Relaxed point defects in In4GeSe4 (Pa-3)

Each is one defect in a periodic cell, named by the atoms that it adds and removes. Nearby atoms may have rearranged, and its site needn't be the most stable one. Unless it was free, the lattice is the bulk crystal's, which may come from another functional.

One interstitial Co atom (CoGe8In32Se32, charge +2, atomic moments summing to 2.8 μB), loosely relaxed in HSE06:
73
Lattice="12.6857 0 0 0 12.6857 0 0 0 12.6857" pbc="T T T"
In 11.897 2.638 0.511
Co 1.319 5.496 0.467
In 7.169 9.187 0.522
In 9.058 5.914 0.661
In 9.863 12.152 0.759
Se 9.396 2.099 0.968
Se 9.669 8.471 0.97
Se 7.302 11.741 0.951
Se 11.674 5.238 1.069
Ge 1.29 1.207 1.301
Ge 5.157 7.685 1.334
Se 5.405 3.106 2.148
Se 0.979 9.397 2.15
In 2.842 2.718 2.796
In 5.884 5.609 2.807
In 3.567 9.2 2.797
Se 2.078 5.331 2.909
In 0.51 11.899 2.86
Se 4.23 11.757 3.096
Se 8.531 5.378 3.184
Se 10.568 11.704 3.251
In 9.149 2.789 3.54
In 6.871 11.95 3.527
In 9.869 9.141 3.566
In 12.14 5.576 3.664
Se 11.73 3.058 4.222
Se 7.299 9.449 4.218
Ge 7.63 1.28 5.076
Ge 11.401 7.658 5.118
Se 3.09 2.15 5.376
Se 5.371 5.381 5.353
Se 3.247 8.46 5.355
Se 0.972 11.73 5.418
In 2.836 5.865 5.578
In 3.538 12.188 5.6
In 5.6 2.813 5.843
In 0.757 9.17 5.854
In 11.873 3.479 6.85
In 7.097 9.884 6.859
In 9.139 0.497 7.109
In 9.877 6.853 7.128
Se 11.709 0.932 7.317
Se 9.407 4.227 7.314
Se 7.318 7.307 7.265
Se 9.601 10.551 7.31
Ge 1.233 5.01 7.543
Ge 5.068 11.424 7.622
Se 5.344 3.27 8.493
Se 0.959 9.555 8.505
In 2.758 3.506 9.077
In 0.485 7.043 9.067
In 3.534 9.908 9.128
In 5.813 0.762 9.165
Se 4.259 7.328 9.349
Se 2.101 0.963 9.457
Se 8.443 0.95 9.61
Se 10.583 7.284 9.636
In 6.891 7.109 9.814
In 12.151 0.747 9.877
In 9.149 3.501 9.874
In 9.887 9.868 9.872
Se 11.719 3.251 10.596
Se 7.325 9.58 10.572
Ge 7.59 5.057 11.325
Ge 11.372 11.413 11.401
Se 5.348 1.004 11.733
Se 3.043 4.356 11.733
Se 1.138 7.388 11.66
Se 3.247 10.544 11.722
In 2.807 0.492 11.944
In 3.783 7.039 11.867
In 5.605 3.539 12.234
In 0.733 9.984 12.264

One interstitial Co atom (CoGe8In32Se32, charge +1, atomic moments summing to 1.9 μB), relaxed in HSE06:
73
Lattice="12.6857 0 0 0 12.6857 0 0 0 12.6857" pbc="T T T"
Co 1.44 5.413 0.405
In 11.904 2.716 0.54
In 7.137 9.179 0.531
In 9.142 5.88 0.685
In 9.864 12.15 0.755
Se 9.406 2.096 0.968
Se 9.638 8.473 0.972
Se 7.302 11.736 0.964
Se 11.718 5.296 1.054
Ge 1.283 1.236 1.288
Ge 5.126 7.661 1.323
Se 5.391 3.109 2.123
Se 0.991 9.41 2.127
In 2.827 2.745 2.794
In 5.864 5.606 2.814
In 3.569 9.179 2.808
In 0.528 11.908 2.832
Se 2.067 5.33 2.959
Se 4.236 11.74 3.105
Se 8.505 5.378 3.197
Se 10.579 11.71 3.247
In 9.145 2.797 3.536
In 6.876 11.944 3.534
In 12.133 5.575 3.631
In 9.883 9.147 3.557
Se 11.712 3.062 4.241
Se 7.315 9.448 4.235
Ge 7.629 1.284 5.068
Ge 11.396 7.644 5.104
Se 3.093 2.125 5.371
Se 5.38 5.376 5.365
Se 3.242 8.447 5.362
Se 0.967 11.73 5.397
In 2.826 5.833 5.524
In 3.534 12.168 5.607
In 5.595 2.809 5.824
In 0.75 9.167 5.83
In 11.896 3.508 6.867
In 7.087 9.887 6.872
In 9.144 0.519 7.102
In 9.856 6.874 7.115
Se 11.711 0.951 7.318
Se 9.416 4.239 7.312
Se 7.293 7.317 7.295
Se 9.586 10.57 7.319
Ge 1.26 5.041 7.543
Ge 5.054 11.41 7.639
Se 5.347 3.253 8.464
Se 0.973 9.577 8.467
In 2.767 3.519 9.08
In 0.507 7.069 9.076
In 5.808 0.756 9.165
In 3.539 9.881 9.157
Se 2.103 0.964 9.434
Se 4.24 7.312 9.447
Se 8.444 0.971 9.599
Se 10.58 7.301 9.606
In 12.154 0.755 9.881
In 9.151 3.527 9.875
In 6.873 7.104 9.854
In 9.891 9.875 9.881
Se 11.714 3.251 10.6
Se 7.326 9.586 10.582
Ge 7.627 5.071 11.364
Ge 11.388 11.417 11.404
Se 1.018 7.379 11.648
Se 5.367 0.986 11.732
Se 3.109 4.249 11.696
Se 3.246 10.584 11.726
In 2.81 0.535 11.93
In 3.617 6.961 11.965
In 5.637 3.534 12.197
In 0.743 9.948 12.22

One interstitial Co atom (CoGe8In32Se32, atomic moments summing to 1.1 μB), relaxed in HSE06:
73
Lattice="12.6857 0 0 0 12.6857 0 0 0 12.6857" pbc="T T T"
Co 12.293 0.263 0.118
In 11.651 2.736 0.453
In 7.124 9.145 0.549
In 9.154 5.809 0.768
In 9.89 12.354 0.915
Se 9.094 2.256 1.039
Se 11.706 5.297 0.976
Se 9.617 8.445 0.972
Se 7.366 11.71 0.973
Ge 1.354 1.252 1.24
Ge 5.073 7.624 1.265
Se 5.339 3.097 2.104
Se 0.989 9.34 2.094
In 0.459 11.839 2.743
In 2.783 2.834 2.81
In 5.796 5.601 2.808
In 3.556 9.139 2.797
Se 2.075 5.371 3.093
Se 4.247 11.71 3.066
Se 8.427 5.46 3.283
Se 10.536 11.708 3.405
In 12.122 5.568 3.544
In 9.859 9.134 3.545
In 6.881 11.94 3.532
In 9.069 2.891 3.61
Se 11.665 3.082 4.244
Se 7.297 9.439 4.24
Ge 7.619 1.274 5.089
Ge 11.401 7.626 5.055
Se 3.068 2.096 5.347
Se 0.967 11.714 5.323
Se 5.364 5.365 5.374
Se 3.256 8.44 5.362
In 2.802 5.81 5.591
In 3.528 12.141 5.556
In 5.571 2.795 5.808
In 0.754 9.153 5.791
In 11.926 3.515 6.884
In 7.093 9.892 6.87
In 9.185 0.552 7.104
In 9.879 6.898 7.095
Se 9.423 4.264 7.272
Se 7.31 7.327 7.313
Se 9.595 10.596 7.335
Se 11.752 0.957 7.376
Ge 1.277 5.046 7.619
Ge 5.056 11.421 7.601
Se 5.388 3.26 8.435
Se 0.986 9.576 8.433
In 5.83 0.76 9.13
In 2.829 3.555 9.143
In 0.542 7.085 9.142
In 3.555 9.857 9.099
Se 2.153 0.994 9.406
Se 4.251 7.294 9.414
Se 8.458 0.997 9.589
Se 10.59 7.346 9.596
In 9.103 3.58 9.831
In 6.88 7.105 9.879
In 9.852 9.896 9.878
In 12.218 0.874 9.976
Se 11.66 3.398 10.52
Se 7.314 9.61 10.595
Ge 7.621 5.079 11.414
Ge 11.47 11.326 11.411
Se 5.44 0.946 11.703
Se 3.122 4.223 11.708
Se 0.986 7.244 11.711
Se 3.342 10.528 11.677
In 2.881 0.465 11.884
In 3.558 6.852 11.917
In 5.615 3.514 12.149
In 0.856 9.814 12.144

One interstitial Co atom (CoGe8In32Se32, charge -1), relaxed in HSE06:
73
Lattice="12.6857 0 0 0 12.6857 0 0 0 12.6857" pbc="T T T"
Co 12.233 0.302 0.122
In 11.564 2.699 0.389
In 7.141 9.158 0.549
In 9.148 5.799 0.786
Se 8.987 2.3 1.049
Se 11.689 5.264 0.99
Se 9.622 8.434 0.99
Se 7.4 11.713 0.992
In 9.939 12.419 0.986
Ge 1.333 1.232 1.133
Ge 5.074 7.643 1.265
Se 5.319 3.093 2.109
Se 0.969 9.288 2.124
In 0.335 11.84 2.593
In 2.739 2.773 2.769
In 5.783 5.601 2.795
In 3.54 9.154 2.797
Se 2.066 5.335 3.088
Se 4.263 11.714 3.071
Se 8.41 5.476 3.303
Se 10.479 11.692 3.52
In 6.897 11.928 3.543
In 9.058 2.904 3.613
In 12.118 5.552 3.55
In 9.832 9.127 3.568
Se 11.656 3.066 4.261
Se 7.261 9.416 4.252
Ge 7.638 1.267 5.101
Ge 11.404 7.623 5.054
Se 0.933 11.717 5.234
Se 3.071 2.102 5.334
Se 5.358 5.365 5.362
Se 3.25 8.439 5.361
In 3.481 12.142 5.547
In 2.791 5.803 5.577
In 5.577 2.789 5.792
In 0.748 9.176 5.774
In 11.917 3.488 6.909
In 7.083 9.896 6.88
In 9.246 0.547 7.096
In 9.892 6.898 7.098
Se 9.408 4.266 7.233
Se 7.32 7.326 7.321
Se 9.59 10.585 7.339
Se 11.792 0.953 7.49
Ge 1.274 5.037 7.605
Ge 5.036 11.429 7.589
Se 5.413 3.277 8.418
Se 0.986 9.568 8.428
In 5.848 0.775 9.097
In 2.849 3.559 9.122
In 0.543 7.071 9.133
In 3.55 9.874 9.118
Se 2.18 1.012 9.368
Se 4.266 7.311 9.406
Se 8.471 1.023 9.565
Se 10.596 7.364 9.596
In 9.116 3.609 9.802
In 6.894 7.118 9.889
In 9.914 9.94 9.903
In 12.261 0.944 10.163
Se 11.66 3.53 10.475
Se 7.35 9.616 10.597
Ge 7.631 5.082 11.413
Ge 11.531 11.307 11.487
Se 5.49 0.93 11.675
Se 3.157 4.197 11.695
Se 1.02 7.177 11.7
Se 3.338 10.511 11.69
In 2.92 0.479 11.842
In 3.595 6.827 11.905
In 5.649 3.492 12.158
In 0.854 9.74 12.182

One interstitial Co atom (CoGe8In32Se32, charge +3), relaxed in HSE06:
73
Lattice="12.6857 0 0 0 12.6857 0 0 0 12.6857" pbc="T T T"
In 7.048 9.238 0.515
In 9.895 12.001 0.64
Se 11.657 5.16 0.679
Se 9.45 2.354 0.821
Se 9.604 8.573 0.99
Se 7.336 11.809 0.958
In 12.097 2.54 1.061
In 9.129 6.053 1.07
Ge 5.051 7.673 1.285
Ge 1.55 1.086 1.43
Se 0.946 9.358 2.132
Se 5.443 3.143 2.162
In 5.753 5.668 2.849
In 3.525 9.162 2.826
In 2.9 2.795 2.904
In 0.563 11.825 2.898
Se 2.074 5.355 3.03
Se 4.197 11.737 3.088
Se 10.588 11.872 3.166
In 9.036 2.922 3.536
Se 8.411 5.502 3.454
In 12.161 5.669 3.517
In 6.818 11.96 3.526
In 9.859 9.306 3.596
Se 11.647 3.156 4.113
Se 7.293 9.475 4.229
Ge 7.6 1.296 5.035
Ge 11.395 7.726 5.04
Se 5.323 5.399 5.398
Se 3.262 8.45 5.382
Se 3.112 2.124 5.463
Se 0.941 11.724 5.457
In 2.761 5.837 5.558
In 3.52 12.158 5.608
In 5.607 2.844 5.869
In 0.788 9.156 5.878
In 11.978 3.54 6.841
In 7.072 9.856 6.883
In 9.172 0.465 7.004
In 9.864 6.913 7.056
Se 9.432 4.238 7.177
Se 11.717 0.999 7.335
Se 7.298 7.278 7.318
Se 9.599 10.525 7.259
Ge 1.303 5.069 7.629
Ge 5.039 11.376 7.627
Se 5.443 3.262 8.517
Se 0.99 9.547 8.51
In 5.786 0.725 9.137
In 2.859 3.592 9.17
In 0.519 7.061 9.19
In 3.569 9.824 9.161
Se 8.453 0.863 9.524
Se 2.055 1.044 9.484
Se 4.28 7.255 9.48
In 9.151 3.361 9.602
Se 10.568 7.262 9.565
In 9.901 9.83 9.821
In 12.132 0.734 9.903
In 6.919 7.056 9.892
Se 7.345 9.551 10.571
Se 11.601 3.281 10.745
Ge 11.456 11.321 11.333
Ge 7.663 4.933 11.457
Se 5.397 0.931 11.714
Se 3.28 10.538 11.728
Se 3.101 4.229 11.755
Se 0.957 7.261 11.773
In 2.847 0.473 11.899
In 3.537 6.858 11.965
Co 9.891 4.196 12.087
In 5.55 3.472 12.214
In 0.799 9.837 12.191
